Relaxed surfaces of HfCu (P4/nmm)

Miller indices refer to the conventional cell with roughly a = 3.2 Å, c = 6.5 Å. A slab's termination, or an adsorbate's site, needn't be the most stable one. Unless it was free, the lattice is the bulk crystal's, which may come from another functional.

A (001) slab (6 Cu and 6 Hf atoms), relaxed in r2SCAN+D4:
12
Lattice="3.2471 0 0 0 3.2471 0 0 0 32.6305" pbc="T T F"
Cu 2.435 2.435 7.524
Hf 0.812 0.812 9.008
Hf 2.435 2.435 11.024
Cu 0.812 0.812 12.562
Cu 2.435 2.435 13.779
Hf 0.812 0.812 15.325
Hf 2.435 2.435 17.305
Cu 0.812 0.812 18.851
Cu 2.435 2.435 20.069
Hf 0.812 0.812 21.606
Hf 2.435 2.435 23.623
Cu 0.812 0.812 25.106

A (102) slab (14 Cu and 14 Hf atoms), relaxed in r2SCAN+D4:
28
Lattice="3.2471 0 0 0 9.0371 0 0 0 28.8464" pbc="T T F"
Hf 2.435 1.869 7.585
Cu 0.812 8.523 7.593
Hf 0.812 4.443 7.802
Cu 2.435 6.638 7.87
Hf 2.435 8.67 9.743
Cu 0.812 6.368 9.788
Cu 2.435 4.38 10.002
Hf 0.812 2.174 10.096
Cu 0.812 4.071 12.05
Hf 2.435 6.297 12.022
Cu 2.435 2.044 12.312
Hf 0.812 8.844 12.306
Cu 0.812 1.727 14.309
Hf 2.435 3.966 14.279
Cu 2.435 8.753 14.537
Hf 0.812 6.515 14.568
Hf 2.435 1.637 16.541
Cu 0.812 8.437 16.534
Hf 0.812 4.184 16.825
Cu 2.435 6.41 16.797
Cu 0.812 6.1 18.844
Hf 2.435 8.307 18.75
Hf 0.812 1.811 19.103
Cu 2.435 4.113 19.058
Cu 0.812 3.843 20.976
Hf 2.435 6.037 21.045
Cu 2.435 1.958 21.253
Hf 0.812 8.612 21.261
